Relaxed structures from a DFT study of a neutral Al atom on Ga's site in clean GaN(000-1)-2×2 with Ga adatoms

They can include metastable forms and reference structures, such as a clean host or a free molecule. Learned potentials proposed many of the starting structures, and made any amorphous part.

A slab (AlGa62H18N63), relaxed in r2SCAN+rVV10 with the first 45 atoms held:
144
Lattice="11.0051 0 0 -5.5026 9.5307 0 0 0 27.5" pbc="T T F"
H 3.243 0.852 6
H 8.646 2.382 6
H -0.883 3.12 6
H -2.26 4.028 6
H 3.143 5.559 6
H 4.619 6.297 6
H 3.243 7.205 6
H -2.359 8.736 6
H -0.883 9.474 6
N 3.668 0 6.337
N -1.834 3.177 6.337
N 3.668 6.354 6.337
H 9.171 0 6.707
H 0.917 1.588 6.707
H 6.42 1.588 6.707
H 3.668 3.177 6.707
H 0.917 4.765 6.707
H 6.42 4.765 6.707
H -1.834 6.354 6.707
H -4.585 7.942 6.707
H 0.917 7.942 6.707
Ga 3.668 0 8.277
Ga 9.171 0 8.277
Ga 0.917 1.588 8.277
Ga 6.42 1.588 8.277
Ga -1.834 3.177 8.277
Ga 3.668 3.177 8.277
Ga 0.917 4.765 8.277
Ga 6.42 4.765 8.277
Ga -1.834 6.354 8.277
Ga 3.668 6.354 8.277
Ga -4.585 7.942 8.277
Ga 0.917 7.942 8.277
N 1.834 0 8.915
N 7.337 0 8.915
N -0.917 1.588 8.915
N 4.586 1.588 8.915
N 1.834 3.177 8.915
N 7.337 3.177 8.915
N -0.917 4.765 8.915
N 4.585 4.765 8.915
N -3.668 6.354 8.915
N 1.834 6.354 8.915
N -0.917 7.942 8.915
N 4.585 7.942 8.915
Ga 7.338 0.001 10.849
Ga 1.835 3.178 10.849
Ga -3.668 6.355 10.849
Ga 4.584 1.586 10.869
Ga 10.085 1.591 10.861
Ga 7.34 3.176 10.861
Ga -0.919 4.763 10.869
Ga 4.582 4.768 10.861
Ga 1.838 6.352 10.861
Ga -0.92 7.944 10.861
Ga 4.584 7.94 10.869
Ga -3.665 9.529 10.861
N 9.17 0.003 11.507
N 0.917 1.588 11.496
N 6.423 1.589 11.507
N 3.668 3.18 11.508
N 9.169 3.174 11.513
N 0.92 4.766 11.508
N 6.419 4.764 11.496
N -1.835 6.357 11.507
N 3.667 6.351 11.514
N -4.582 7.943 11.507
N 0.917 7.941 11.496
N -1.836 9.528 11.513
Ga 0.918 1.589 13.434
Ga 6.419 4.765 13.434
Ga 0.918 7.941 13.434
Ga 9.168 0.006 13.453
Ga 6.427 1.588 13.453
Ga 3.665 3.183 13.453
Ga 9.167 3.171 13.458
Ga 0.924 4.765 13.453
Ga 3.665 6.348 13.458
Ga -1.838 6.36 13.453
Ga -4.578 7.943 13.453
Ga -1.837 9.524 13.458
N 1.827 0.012 14.106
N -0.903 1.589 14.106
N 4.586 1.589 14.059
N 1.828 3.166 14.106
N 7.329 3.188 14.106
N -0.917 4.766 14.059
N 4.598 4.765 14.108
N 7.33 6.343 14.105
N 1.827 6.364 14.108
N -0.903 7.941 14.106
N 4.586 7.943 14.059
N 1.828 9.519 14.105
Ga 4.586 1.588 15.982
Ga -0.918 4.766 15.982
Ga 4.586 7.944 15.982
Ga 1.821 0.025 16.06
Ga -0.889 1.59 16.06
Ga 1.821 3.155 16.06
Ga 7.321 3.201 16.06
Ga 4.611 4.765 16.061
Ga 7.321 6.33 16.059
Ga 1.821 6.376 16.061
Ga -0.889 7.94 16.06
Ga 1.821 9.505 16.059
N 3.671 0 16.619
N 9.173 0 16.62
N 6.418 1.587 16.62
N -1.835 3.179 16.619
N 3.67 3.173 16.624
N 0.913 4.765 16.624
N -1.835 6.352 16.62
N 3.671 6.358 16.624
N -4.587 7.944 16.62
N 0.919 1.591 16.859
N 6.417 4.766 16.859
N 0.919 7.94 16.859
Ga 3.735 0.097 18.54
Ga 6.302 1.579 18.54
Ga 3.737 3.057 18.54
Ga -1.784 3.283 18.54
Ga 0.779 4.765 18.54
Ga -1.784 6.247 18.54
Ga 3.737 6.473 18.54
Ga 6.302 7.951 18.54
Ga 3.735 9.434 18.54
Ga 0.93 1.611 18.945
Ga 6.394 4.765 18.945
Ga 0.93 7.92 18.945
N 4.591 1.579 19.235
N -0.928 4.765 19.235
N 4.591 7.952 19.235
N 7.401 0.096 19.307
N 9.972 1.596 19.306
N 7.388 3.073 19.306
N 1.904 3.297 19.35
N 4.446 4.765 19.349
N 1.904 6.233 19.349
N -3.617 6.458 19.307
N -1.033 7.935 19.306
N -3.604 9.434 19.306
Al 2.751 4.765 20.099
Ga 8.254 1.588 20.248
Ga -2.751 7.942 20.249

A slab (AlGa62H18N63), relaxed in r2SCAN+rVV10 with the first 45 atoms held:
144
Lattice="11.0051 0 0 -5.5026 9.5307 0 0 0 27.5" pbc="T T F"
H 3.243 0.852 6
H 8.646 2.382 6
H -0.883 3.12 6
H -2.26 4.028 6
H 3.143 5.559 6
H 4.619 6.297 6
H 3.243 7.205 6
H -2.359 8.736 6
H -0.883 9.474 6
N 3.668 0 6.337
N -1.834 3.177 6.337
N 3.668 6.354 6.337
H 9.171 0 6.707
H 0.917 1.588 6.707
H 6.42 1.588 6.707
H 3.668 3.177 6.707
H 0.917 4.765 6.707
H 6.42 4.765 6.707
H -1.834 6.354 6.707
H -4.585 7.942 6.707
H 0.917 7.942 6.707
Ga 3.668 0 8.277
Ga 9.171 0 8.277
Ga 0.917 1.588 8.277
Ga 6.42 1.588 8.277
Ga -1.834 3.177 8.277
Ga 3.668 3.177 8.277
Ga 0.917 4.765 8.277
Ga 6.42 4.765 8.277
Ga -1.834 6.354 8.277
Ga 3.668 6.354 8.277
Ga -4.585 7.942 8.277
Ga 0.917 7.942 8.277
N 1.834 0 8.915
N 7.337 0 8.915
N -0.917 1.588 8.915
N 4.586 1.588 8.915
N 1.834 3.177 8.915
N 7.337 3.177 8.915
N -0.917 4.765 8.915
N 4.585 4.765 8.915
N -3.668 6.354 8.915
N 1.834 6.354 8.915
N -0.917 7.942 8.915
N 4.585 7.942 8.915
Ga 7.338 0.001 10.848
Ga 1.835 3.179 10.848
Ga -3.668 6.355 10.848
Ga 4.584 1.586 10.869
Ga 10.085 1.591 10.86
Ga 7.34 3.176 10.86
Ga -0.918 4.763 10.869
Ga 4.582 4.767 10.861
Ga 1.837 6.352 10.86
Ga -0.92 7.945 10.86
Ga 4.584 7.94 10.869
Ga -3.665 9.529 10.86
N 9.17 0.003 11.508
N 0.917 1.588 11.495
N 6.423 1.589 11.507
N 3.667 3.18 11.508
N 9.169 3.174 11.514
N 0.92 4.766 11.508
N 6.419 4.764 11.496
N -1.835 6.357 11.507
N 3.667 6.351 11.513
N -4.582 7.943 11.508
N 0.917 7.941 11.496
N -1.836 9.528 11.514
Ga 0.917 1.588 13.431
Ga 6.42 4.765 13.434
Ga 0.917 7.942 13.434
Ga 9.168 0.006 13.454
Ga 6.427 1.589 13.452
Ga 3.665 3.183 13.454
Ga 9.168 3.171 13.459
Ga 0.924 4.765 13.454
Ga 3.665 6.347 13.457
Ga -1.838 6.36 13.452
Ga -4.579 7.943 13.454
Ga -1.838 9.525 13.459
N 1.826 0.013 14.108
N -0.902 1.588 14.108
N 4.587 1.589 14.058
N 1.827 3.164 14.107
N 7.33 3.188 14.107
N -0.917 4.767 14.058
N 4.599 4.765 14.107
N 7.33 6.343 14.106
N 1.827 6.365 14.107
N -0.904 7.942 14.107
N 4.585 7.942 14.058
N 1.828 9.519 14.106
Ga 4.589 1.589 15.981
Ga -0.919 4.769 15.981
Ga 4.584 7.94 15.981
Ga 1.818 0.028 16.061
Ga -0.884 1.588 16.061
Ga 1.818 3.148 16.06
Ga 7.324 3.2 16.06
Ga 4.612 4.765 16.06
Ga 7.323 6.331 16.059
Ga 1.821 6.376 16.06
Ga -0.891 7.942 16.06
Ga 1.821 9.508 16.059
N 3.668 0.004 16.616
N 6.419 1.588 16.624
N -1.831 3.179 16.616
N 3.668 3.173 16.617
N 0.914 4.763 16.617
N -1.834 6.353 16.624
N 3.669 6.354 16.623
N 6.417 7.944 16.617
N 3.671 9.529 16.617
N 0.917 1.589 16.893
N 6.42 4.766 16.86
N 0.917 7.942 16.86
Ga 3.726 0.114 18.534
Ga 6.306 1.588 18.547
Ga 3.726 3.063 18.534
Ga -1.764 3.284 18.534
Ga 0.789 4.758 18.534
Ga -1.778 6.255 18.547
Ga 3.725 6.452 18.547
Ga 6.292 7.949 18.534
Ga 3.738 9.423 18.534
Al 0.917 1.589 18.908
Ga 6.42 4.765 18.947
Ga 0.917 7.942 18.947
N 4.591 1.588 19.232
N -0.92 4.77 19.232
N 4.583 7.937 19.232
N 7.41 0.105 19.307
N 10.013 1.588 19.296
N 7.41 3.072 19.307
N 1.872 3.242 19.296
N 4.458 4.754 19.307
N 1.888 6.238 19.307
N -3.614 6.469 19.307
N -1.044 7.953 19.307
N -3.631 9.466 19.296
Ga 8.291 1.588 20.231
Ga 2.733 4.733 20.23
Ga -2.77 7.974 20.231

A slab (AlGa62H18N63), relaxed in r2SCAN+rVV10 with the first 45 atoms held:
144
Lattice="11.0051 0 0 -5.5026 9.5307 0 0 0 27.5" pbc="T T F"
H 3.243 0.852 6
H 8.646 2.382 6
H -0.883 3.12 6
H -2.26 4.028 6
H 3.143 5.559 6
H 4.619 6.297 6
H 3.243 7.205 6
H -2.359 8.736 6
H -0.883 9.474 6
N 3.668 0 6.337
N -1.834 3.177 6.337
N 3.668 6.354 6.337
H 9.171 0 6.707
H 0.917 1.588 6.707
H 6.42 1.588 6.707
H 3.668 3.177 6.707
H 0.917 4.765 6.707
H 6.42 4.765 6.707
H -1.834 6.354 6.707
H -4.585 7.942 6.707
H 0.917 7.942 6.707
Ga 3.668 0 8.277
Ga 9.171 0 8.277
Ga 0.917 1.588 8.277
Ga 6.42 1.588 8.277
Ga -1.834 3.177 8.277
Ga 3.668 3.177 8.277
Ga 0.917 4.765 8.277
Ga 6.42 4.765 8.277
Ga -1.834 6.354 8.277
Ga 3.668 6.354 8.277
Ga -4.585 7.942 8.277
Ga 0.917 7.942 8.277
N 1.834 0 8.915
N 7.337 0 8.915
N -0.917 1.588 8.915
N 4.586 1.588 8.915
N 1.834 3.177 8.915
N 7.337 3.177 8.915
N -0.917 4.765 8.915
N 4.585 4.765 8.915
N -3.668 6.354 8.915
N 1.834 6.354 8.915
N -0.917 7.942 8.915
N 4.585 7.942 8.915
Ga 7.337 0.002 10.849
Ga 1.835 3.178 10.849
Ga -3.668 6.355 10.849
Ga 1.838 -0.001 10.861
Ga 4.584 1.586 10.869
Ga 10.085 1.591 10.861
Ga 7.339 3.175 10.861
Ga -0.918 4.763 10.869
Ga 4.582 4.767 10.861
Ga 1.838 6.352 10.861
Ga -0.92 7.945 10.861
Ga 4.584 7.94 10.869
N 9.17 0.003 11.506
N 0.917 1.588 11.496
N 6.422 1.589 11.509
N 3.668 3.18 11.508
N 9.169 3.174 11.512
N 0.92 4.766 11.508
N 6.419 4.765 11.496
N -1.835 6.357 11.506
N 3.667 6.35 11.513
N -4.582 7.943 11.506
N 0.917 7.941 11.495
N -1.835 9.528 11.515
Ga 0.918 1.589 13.434
Ga 6.419 4.765 13.434
Ga 0.917 7.942 13.432
Ga 9.167 0.006 13.451
Ga 6.424 1.589 13.457
Ga 3.666 3.182 13.453
Ga 9.167 3.171 13.456
Ga 0.925 4.764 13.453
Ga 3.666 6.347 13.459
Ga -1.837 6.36 13.451
Ga -4.578 7.942 13.451
Ga -1.836 9.527 13.461
N 1.827 0.011 14.104
N -0.904 1.588 14.104
N 4.584 1.592 14.07
N 1.83 3.165 14.108
N 7.33 3.188 14.104
N -0.917 4.766 14.056
N 4.598 4.763 14.11
N 7.33 6.343 14.102
N 1.827 6.365 14.103
N -0.903 7.942 14.105
N 4.586 7.943 14.056
N 1.828 9.519 14.103
Ga 4.581 1.597 15.999
Ga -0.917 4.766 15.979
Ga 4.585 7.943 15.979
Ga 1.821 0.021 16.056
Ga -0.89 1.588 16.056
Ga 1.829 3.155 16.063
Ga 7.325 3.199 16.056
Ga 4.607 4.758 16.064
Ga 7.324 6.33 16.055
Ga 1.819 6.379 16.055
Ga -0.891 7.943 16.058
Ga 1.821 9.508 16.057
N 6.421 1.588 16.617
N -1.832 3.179 16.617
N 0.915 4.767 16.613
N -1.833 6.352 16.619
N 3.668 6.357 16.613
N 6.417 7.941 16.618
N -1.835 9.53 16.617
N 3.669 9.529 16.619
N 3.667 3.179 16.667
N 0.917 1.587 16.851
N 6.421 4.765 16.851
N 0.917 7.943 16.858
Ga 3.726 0.117 18.539
Ga 6.29 1.597 18.539
Al 3.717 3.092 18.54
Ga -1.773 3.283 18.538
Ga 0.799 4.762 18.532
Ga -1.772 6.249 18.539
Ga 3.73 6.454 18.532
Ga 6.297 7.942 18.538
Ga 3.728 9.424 18.54
Ga 0.922 1.592 18.93
Ga 6.415 4.762 18.929
Ga 0.915 7.946 18.941
N 4.558 1.637 19.165
N -0.911 4.765 19.228
N 4.583 7.936 19.229
N 7.391 0.109 19.304
N 9.971 1.589 19.302
N 7.398 3.075 19.304
N 1.933 3.277 19.26
N 4.449 4.73 19.26
N 1.894 6.251 19.304
N -3.61 6.455 19.302
N -1.039 7.949 19.304
N -3.611 9.427 19.304
Ga 8.255 1.591 20.244
Ga 2.751 4.766 20.233
Ga -2.754 7.943 20.244

A slab (AlGa62H18N63), relaxed in r2SCAN+rVV10 with the first 45 atoms held:
144
Lattice="11.0051 0 0 -5.5026 9.5307 0 0 0 27.5" pbc="T T F"
H 3.243 0.852 6
H 8.646 2.382 6
H -0.883 3.12 6
H -2.26 4.028 6
H 3.143 5.559 6
H 4.619 6.297 6
H 3.243 7.205 6
H -2.359 8.736 6
H -0.883 9.474 6
N 3.668 0 6.337
N -1.834 3.177 6.337
N 3.668 6.354 6.337
H 9.171 0 6.707
H 0.917 1.588 6.707
H 6.42 1.588 6.707
H 3.668 3.177 6.707
H 0.917 4.765 6.707
H 6.42 4.765 6.707
H -1.834 6.354 6.707
H -4.585 7.942 6.707
H 0.917 7.942 6.707
Ga 3.668 0 8.277
Ga 9.171 0 8.277
Ga 0.917 1.588 8.277
Ga 6.42 1.588 8.277
Ga -1.834 3.177 8.277
Ga 3.668 3.177 8.277
Ga 0.917 4.765 8.277
Ga 6.42 4.765 8.277
Ga -1.834 6.354 8.277
Ga 3.668 6.354 8.277
Ga -4.585 7.942 8.277
Ga 0.917 7.942 8.277
N 1.834 0 8.915
N 7.337 0 8.915
N -0.917 1.588 8.915
N 4.586 1.588 8.915
N 1.834 3.177 8.915
N 7.337 3.177 8.915
N -0.917 4.765 8.915
N 4.585 4.765 8.915
N -3.668 6.354 8.915
N 1.834 6.354 8.915
N -0.917 7.942 8.915
N 4.585 7.942 8.915
Ga 7.337 0.001 10.848
Ga 1.835 3.178 10.848
Ga -3.668 6.355 10.848
Ga 1.838 0 10.862
Ga -0.919 1.591 10.862
Ga 4.583 1.587 10.87
Ga 7.34 3.176 10.86
Ga -0.917 4.763 10.87
Ga 4.581 4.767 10.862
Ga 1.837 6.351 10.862
Ga -0.92 7.944 10.86
Ga 4.584 7.94 10.868
N 9.17 0.003 11.505
N 0.918 1.59 11.5
N 6.422 1.589 11.506
N 3.665 3.18 11.512
N 9.169 3.174 11.511
N 0.922 4.763 11.512
N 6.419 4.765 11.494
N -1.835 6.357 11.506
N 3.667 6.351 11.512
N -4.582 7.943 11.505
N 0.917 7.941 11.494
N -1.835 9.528 11.511
Ga 9.168 0.007 13.45
Ga 0.921 1.595 13.439
Ga 6.418 4.765 13.431
Ga 0.918 7.941 13.431
Ga 6.425 1.589 13.451
Ga 3.656 3.182 13.46
Ga 9.167 3.172 13.456
Ga 0.928 4.757 13.46
Ga 3.665 6.348 13.456
Ga -1.837 6.359 13.451
Ga -4.578 7.943 13.45
Ga -1.837 9.525 13.456
N 1.828 0.011 14.101
N -0.904 1.589 14.101
N 4.585 1.589 14.057
N 7.329 3.189 14.102
N -0.916 4.765 14.057
N 4.598 4.764 14.104
N 7.33 6.342 14.101
N 1.827 6.364 14.103
N -0.903 7.941 14.102
N 4.586 7.943 14.055
N 1.828 9.519 14.101
N 1.826 3.163 14.154
Ga 4.579 1.595 15.98
Ga -0.908 4.763 15.98
Ga 4.587 7.945 15.978
Ga 1.822 0.033 16.054
Ga -0.882 1.594 16.054
Al 1.824 3.16 16.059
Ga 7.323 3.201 16.054
Ga 4.605 4.761 16.056
Ga 7.324 6.332 16.054
Ga 1.821 6.369 16.056
Ga -0.889 7.942 16.054
Ga 1.822 9.509 16.054
N 3.671 0.001 16.614
N 9.177 0.004 16.614
N 6.414 1.591 16.614
N -1.834 3.18 16.614
N 3.626 3.178 16.599
N 0.939 4.729 16.599
N -1.829 6.35 16.614
N 3.671 6.358 16.614
N -4.584 7.949 16.614
N 0.942 1.631 16.829
N 6.415 4.766 16.853
N 0.92 7.938 16.853
Ga 3.731 0.107 18.533
Ga 6.3 1.592 18.535
Ga 3.725 3.075 18.522
Ga -1.772 3.285 18.533
Ga 0.801 4.764 18.522
Ga -1.771 6.251 18.535
Ga 3.731 6.462 18.535
Ga 6.299 7.944 18.534
Ga 3.731 9.427 18.534
Ga 0.92 1.594 18.925
Ga 6.419 4.767 18.937
Ga 0.919 7.942 18.937
N 4.584 1.596 19.217
N -0.91 4.768 19.217
N 4.587 7.944 19.227
N 7.398 0.106 19.299
N 9.972 1.591 19.294
N 7.399 3.076 19.301
N 1.895 3.282 19.3
N 4.465 4.766 19.294
N 1.895 6.249 19.294
N -3.607 6.46 19.299
N -1.036 7.946 19.301
N -3.608 9.431 19.294
Ga 8.258 1.59 20.24
Ga 2.751 4.764 20.239
Ga -2.752 7.947 20.241

A slab (AlGa62H18N63), relaxed in r2SCAN+rVV10 with the first 45 atoms held:
144
Lattice="11.0051 0 0 -5.5026 9.5307 0 0 0 27.5" pbc="T T F"
H 3.243 0.852 6
H 8.646 2.382 6
H -0.883 3.12 6
H -2.26 4.028 6
H 3.143 5.559 6
H 4.619 6.297 6
H 3.243 7.205 6
H -2.359 8.736 6
H -0.883 9.474 6
N 3.668 0 6.337
N -1.834 3.177 6.337
N 3.668 6.354 6.337
H 9.171 0 6.707
H 0.917 1.588 6.707
H 6.42 1.588 6.707
H 3.668 3.177 6.707
H 0.917 4.765 6.707
H 6.42 4.765 6.707
H -1.834 6.354 6.707
H -4.585 7.942 6.707
H 0.917 7.942 6.707
Ga 3.668 0 8.277
Ga 9.171 0 8.277
Ga 0.917 1.588 8.277
Ga 6.42 1.588 8.277
Ga -1.834 3.177 8.277
Ga 3.668 3.177 8.277
Ga 0.917 4.765 8.277
Ga 6.42 4.765 8.277
Ga -1.834 6.354 8.277
Ga 3.668 6.354 8.277
Ga -4.585 7.942 8.277
Ga 0.917 7.942 8.277
N 1.834 0 8.915
N 7.337 0 8.915
N -0.917 1.588 8.915
N 4.586 1.588 8.915
N 1.834 3.177 8.915
N 7.337 3.177 8.915
N -0.917 4.765 8.915
N 4.585 4.765 8.915
N -3.668 6.354 8.915
N 1.834 6.354 8.915
N -0.917 7.942 8.915
N 4.585 7.942 8.915
Ga 7.336 0.002 10.85
Ga 1.837 3.178 10.85
Ga -3.668 6.355 10.848
Ga 4.584 1.586 10.868
Ga 10.085 1.591 10.86
Ga 7.339 3.174 10.862
Ga -0.919 4.763 10.868
Ga 4.582 4.766 10.862
Ga 1.838 6.352 10.86
Ga -0.921 7.946 10.862
Ga 4.584 7.94 10.868
Ga -3.663 9.53 10.862
N 3.668 0 11.518
N 9.17 0.003 11.506
N 0.916 1.587 11.494
N 6.419 1.589 11.512
N 3.669 3.177 11.512
N 9.169 3.174 11.511
N 0.92 4.766 11.506
N 6.419 4.765 11.494
N -1.835 6.357 11.506
N 3.667 6.35 11.511
N -4.582 7.943 11.506
N 0.917 7.941 11.494
Ga 0.917 1.588 13.431
Ga 6.42 4.766 13.431
Ga 0.917 7.942 13.431
Ga 3.669 0.002 13.465
Ga 9.166 0.006 13.45
Ga 6.417 1.589 13.46
Ga 3.67 3.175 13.46
Ga 9.166 3.171 13.456
Ga 0.925 4.764 13.45
Ga 3.666 6.347 13.455
Ga -1.837 6.361 13.45
Ga -4.578 7.943 13.45
N 1.827 0.012 14.103
N -0.904 1.588 14.102
N 4.586 1.589 14.11
N 1.828 3.165 14.101
N 7.329 3.188 14.102
N -0.917 4.766 14.056
N 4.599 4.765 14.103
N 7.33 6.343 14.1
N 1.827 6.365 14.102
N -0.903 7.942 14.102
N 4.586 7.943 14.056
N 1.827 9.519 14.101
Al 4.586 1.589 15.986
Ga -0.917 4.766 15.978
Ga 4.586 7.942 15.978
Ga 1.829 0.027 16.055
Ga -0.89 1.588 16.054
Ga 1.83 3.15 16.054
Ga 7.315 3.194 16.055
Ga 4.611 4.755 16.055
Ga 7.323 6.331 16.053
Ga 1.821 6.377 16.054
Ga -0.891 7.952 16.055
Ga 1.813 9.513 16.054
N 3.692 0.04 16.596
N 9.166 0 16.613
N 6.373 1.588 16.596
N 3.692 3.136 16.596
N 9.167 3.177 16.613
N 0.919 4.761 16.613
N -1.832 6.358 16.613
N 3.671 6.35 16.613
N -4.583 7.946 16.613
N 0.916 1.589 16.852
N 6.42 4.766 16.853
N 0.918 7.942 16.852
Ga 3.731 0.109 18.525
Ga 6.294 1.588 18.525
Ga 3.731 3.068 18.525
Ga -1.774 3.282 18.533
Ga 0.796 4.765 18.533
Ga -1.774 6.249 18.533
Ga 3.729 6.458 18.533
Ga 6.299 7.942 18.533
Ga 3.728 9.426 18.533
Ga 0.916 1.589 18.934
Ga 6.42 4.766 18.934
Ga 0.917 7.942 18.934
N 4.585 1.588 19.231
N -0.917 4.765 19.223
N 4.585 7.942 19.223
N 7.394 0.105 19.292
N 9.967 1.588 19.3
N 7.394 3.072 19.292
N 1.896 3.279 19.292
N 4.466 4.762 19.292
N 1.895 6.249 19.3
N -3.608 6.458 19.301
N -1.037 7.945 19.292
N -3.606 9.428 19.292
Ga 8.249 1.588 20.237
Ga 2.754 4.761 20.236
Ga -2.749 7.947 20.237

A slab (AlGa62H18N63), relaxed in r2SCAN+rVV10 with the first 45 atoms held:
144
Lattice="11.0051 0 0 -5.5026 9.5307 0 0 0 27.5" pbc="T T F"
H 3.243 0.852 6
H 8.646 2.382 6
H -0.883 3.12 6
H -2.26 4.028 6
H 3.143 5.559 6
H 4.619 6.297 6
H 3.243 7.205 6
H -2.359 8.736 6
H -0.883 9.474 6
N 3.668 0 6.337
N -1.834 3.177 6.337
N 3.668 6.354 6.337
H 9.171 0 6.707
H 0.917 1.588 6.707
H 6.42 1.588 6.707
H 3.668 3.177 6.707
H 0.917 4.765 6.707
H 6.42 4.765 6.707
H -1.834 6.354 6.707
H -4.585 7.942 6.707
H 0.917 7.942 6.707
Ga 3.668 0 8.277
Ga 9.171 0 8.277
Ga 0.917 1.588 8.277
Ga 6.42 1.588 8.277
Ga -1.834 3.177 8.277
Ga 3.668 3.177 8.277
Ga 0.917 4.765 8.277
Ga 6.42 4.765 8.277
Ga -1.834 6.354 8.277
Ga 3.668 6.354 8.277
Ga -4.585 7.942 8.277
Ga 0.917 7.942 8.277
N 1.834 0 8.915
N 7.337 0 8.915
N -0.917 1.588 8.915
N 4.586 1.588 8.915
N 1.834 3.177 8.915
N 7.337 3.177 8.915
N -0.917 4.765 8.915
N 4.585 4.765 8.915
N -3.668 6.354 8.915
N 1.834 6.354 8.915
N -0.917 7.942 8.915
N 4.585 7.942 8.915
Ga 7.339 0.002 10.847
Ga -3.668 6.356 10.848
Ga 1.834 0.006 10.865
Ga -0.912 1.591 10.865
Ga 4.585 1.586 10.867
Ga 1.831 3.171 10.852
Ga 7.341 3.175 10.859
Ga -0.919 4.763 10.867
Ga 4.582 4.767 10.859
Ga 1.837 6.351 10.86
Ga -0.921 7.946 10.86
Ga 4.584 7.94 10.867
N 9.171 0.004 11.504
N 0.917 1.588 11.544
N 6.423 1.589 11.504
N 3.667 3.179 11.504
N 9.17 3.173 11.51
N 0.92 4.765 11.504
N 6.419 4.765 11.493
N -1.835 6.357 11.504
N 3.666 6.35 11.51
N -4.582 7.944 11.504
N 0.917 7.941 11.493
N -1.837 9.528 11.51
Ga 9.176 0.011 13.448
Al 0.917 1.589 13.435
Ga 6.427 1.589 13.448
Ga 3.657 3.178 13.449
Ga 0.924 4.756 13.448
Ga 6.42 4.766 13.429
Ga -1.838 6.36 13.448
Ga 0.917 7.942 13.429
Ga -4.578 7.952 13.448
Ga 9.176 3.166 13.454
Ga 3.665 6.347 13.453
Ga -1.846 9.53 13.454
N 1.805 0.051 14.083
N -0.858 1.588 14.083
N 4.587 1.589 14.053
N 1.805 3.126 14.081
N 7.336 3.187 14.099
N -0.917 4.767 14.053
N 4.595 4.761 14.099
N 7.328 6.348 14.098
N 1.825 6.36 14.099
N -0.907 7.946 14.099
N 4.585 7.942 14.053
N 1.834 9.521 14.098
Ga 1.818 0.028 16.042
Ga -0.885 1.588 16.042
Ga 4.586 1.589 15.976
Ga 1.818 3.149 16.041
Ga -0.917 4.766 15.976
Ga 4.586 7.942 15.976
Ga 7.324 3.2 16.052
Ga 4.612 4.765 16.052
Ga 7.323 6.332 16.051
Ga 1.821 6.376 16.052
Ga -0.891 7.943 16.052
Ga 1.822 9.508 16.051
N 3.666 0.002 16.608
N 9.174 0.001 16.608
N 6.418 1.588 16.612
N -1.831 3.176 16.608
N 3.666 3.175 16.608
N 0.917 4.762 16.608
N -1.833 6.352 16.612
N 3.669 6.356 16.612
N -4.586 7.946 16.608
N 6.42 4.766 16.849
N 0.917 7.942 16.849
N 0.917 1.589 16.853
Ga 3.727 0.105 18.53
Ga 6.298 1.588 18.533
Ga 3.727 3.072 18.53
Ga -1.772 3.28 18.529
Ga 0.797 4.763 18.53
Ga -1.773 6.248 18.533
Ga 3.729 6.459 18.533
Ga 6.3 7.944 18.53
Ga 3.73 9.428 18.53
Ga 0.917 1.589 18.935
Ga 6.42 4.765 18.935
Ga 0.917 7.942 18.935
N 4.584 1.589 19.219
N -0.916 4.764 19.219
N 4.586 7.944 19.219
N 7.397 0.104 19.297
N 9.968 1.589 19.298
N 7.397 3.073 19.296
N 1.894 3.28 19.299
N 4.465 4.765 19.296
N 1.894 6.249 19.297
N -3.608 6.458 19.297
N -1.037 7.943 19.296
N -3.608 9.427 19.298
Ga 8.255 1.588 20.239
Ga 2.751 4.765 20.239
Ga -2.751 7.943 20.24
